Relaxed point defects in MgBeTe2 (Pna21)

Each is one defect in a periodic cell, named by the atoms that it adds and removes. Nearby atoms may have rearranged, and its site needn't be the most stable one. Unless it was free, the lattice is the bulk crystal's, which may come from another functional.

Li in place of one Be atom (Be11LiMg12Te24, charge +1), relaxed in r2SCAN:
48
Lattice="-7.3392 0 7.0145 0 -8.6395 7.0145 7.3392 8.6395 7.0145" pbc="T T T"
Te 0.433 0.876 2.788
Be -0.586 -1.113 3.655
Te 3.205 5.211 5.982
Te -0.58 -0.97 6.103
Te 0.175 -5.805 6.156
Te -0.813 3.024 6.279
Te 2.876 1.318 6.382
Mg 0.81 -3.199 7.062
Mg -3.167 -1.019 7.073
Be 0.495 1.057 7.056
Be 4.228 3.253 7.065
Li -6.736 0.481 7.313
Te -3.234 -5.132 9.44
Te 0.445 0.923 9.501
Te -3.271 3.445 9.47
Te 4.211 3.434 9.546
Te 0.749 5.481 9.705
Te 0.709 -3.064 9.82
Te -6.597 -3.026 9.799
Te 4.378 -1.264 9.779
Te -2.959 -1.149 9.803
Te 4.418 7.392 9.824
Mg -4.332 -7.553 10.281
Mg -0.644 -5.384 10.519
Be 3.086 -3.225 10.537
Be -4.239 -3.127 10.505
Be -0.566 -1.072 10.492
Mg 3.042 1.083 10.466
Mg -0.692 3.247 10.511
Be 3.091 5.404 10.452
Mg -4.331 1.137 10.633
Te -0.537 7.428 12.832
Te -0.425 -0.954 12.943
Te 3.208 5.278 12.934
Te -4.004 -3.199 12.956
Te -4.523 -6.975 13.081
Te 2.951 1.238 13.283
Te -0.76 2.974 13.29
Be -3.11 -5.176 14.041
Mg 0.624 -3.32 13.953
Mg 4.35 -1.115 14.034
Be 0.543 1.015 13.978
Mg 0.58 5.275 14.026
Mg -2.952 -0.902 14.051
Be 3.631 3.32 14.152
Te 0.426 0.789 16.413
Be -0.59 -1.242 17.443
Mg -0.479 3.2 17.431

Li in place of one Be atom (Be23LiMg24Te48, charge -1), relaxed in r2SCAN:
96
Lattice="-7.3392 -8.6395 -7.0145 -7.3392 8.6395 -7.0145 14.6784 0 -7.0145" pbc="T T T"
Te 0.421 0.879 -18.427
Mg -4.313 1.057 -17.561
Be 3.103 -3.224 -17.55
Be -0.554 -1.093 -17.468
Mg 2.998 1.055 -17.541
Te 3.134 -3.362 -15.078
Te -7.734 -0.922 -15.08
Te 3.196 5.226 -15.079
Te -0.481 -0.921 -15.004
Te 6.46 -5.432 -14.803
Te -4.421 1.258 -14.766
Te 6.568 3.05 -14.763
Te 2.915 1.25 -14.744
Te -0.772 3.062 -14.743
Be 4.165 -5.34 -14.061
Mg 4.319 -1.065 -14.053
Mg -10.318 -1.047 -14.051
Mg 0.596 -3.265 -14.011
Mg -3.052 -1.064 -14.02
Be -6.78 1.093 -14.037
Be 0.543 1.09 -14.027
Be -3.123 3.228 -14.022
Be 4.203 3.234 -14.036
Mg 0.633 5.37 -14.047
Te 0.439 -7.731 -11.566
Te -3.231 -5.23 -11.578
Te 4.101 -5.227 -11.573
Te -6.911 0.914 -11.569
Te 0.44 0.917 -11.553
Te 7.778 0.908 -11.565
Te -10.559 3.398 -11.573
Te -3.234 3.4 -11.552
Te 4.109 3.406 -11.56
Te -6.578 -3.066 -11.266
Te 8.086 -3.078 -11.26
Te -10.249 -1.257 -11.255
Te 4.429 -1.257 -11.261
Te 0.758 5.569 -11.26
Te 8.08 5.579 -11.256
Te 4.427 7.382 -11.252
Te 0.754 -3.069 -11.232
Te -2.918 -1.253 -11.236
Mg -8.012 -5.369 -10.519
Mg -0.66 -5.387 -10.529
Mg 6.687 -5.405 -10.527
Be -4.221 -3.237 -10.524
Be 3.128 -3.237 -10.53
Be 10.455 -3.243 -10.541
Be -7.889 -1.098 -10.529
Be -0.549 -1.088 -10.524
Be 6.796 -1.102 -10.533
Mg -4.34 1.056 -10.535
Mg 3.021 1.055 -10.541
Mg 10.361 1.059 -10.53
Mg -7.997 3.268 -10.532
Mg -0.654 3.263 -10.532
Mg 6.696 3.265 -10.542
Be -4.219 5.409 -10.527
Be 3.124 5.413 -10.532
Be -0.545 7.543 -10.529
Te -4.11 -3.417 -8.062
Te 3.263 -3.404 -8.066
Te -7.78 -0.903 -8.061
Te -0.447 -0.901 -8.058
Te 6.902 -0.911 -8.063
Te -4.119 5.244 -8.058
Te 3.226 5.222 -8.063
Te -4.231 -7.367 -7.788
Te -4.442 1.264 -7.756
Te 2.899 1.254 -7.751
Te 6.569 3.052 -7.755
Te -0.684 -5.543 -7.748
Te 10.248 1.266 -7.748
Te -0.768 3.069 -7.747
Mg -3.041 -1.061 -7.055
Li -6.771 -7.531 -7.036
Be -3.047 -5.403 -7.041
Mg -6.713 -3.265 -7.043
Mg 0.691 -3.237 -7.049
Mg 4.327 -1.051 -7.031
Mg 11.681 -1.067 -7.048
Be -6.808 1.091 -7.024
Be 0.536 1.096 -7
Be 7.89 1.089 -7.024
Be -3.142 3.242 -7.025
Be 4.212 3.226 -7.026
Mg -6.72 5.376 -7.042
Mg 0.655 5.371 -7.026
Te -3.247 3.408 -4.558
Te 0.43 0.902 -4.537
Te 0.77 -3.087 -4.278
Te -2.945 -1.258 -4.279
Te 4.436 -1.266 -4.255
Be -0.581 -1.146 -3.549
Mg 3.03 1.054 -3.507
Te -0.5 -1.035 -1.143
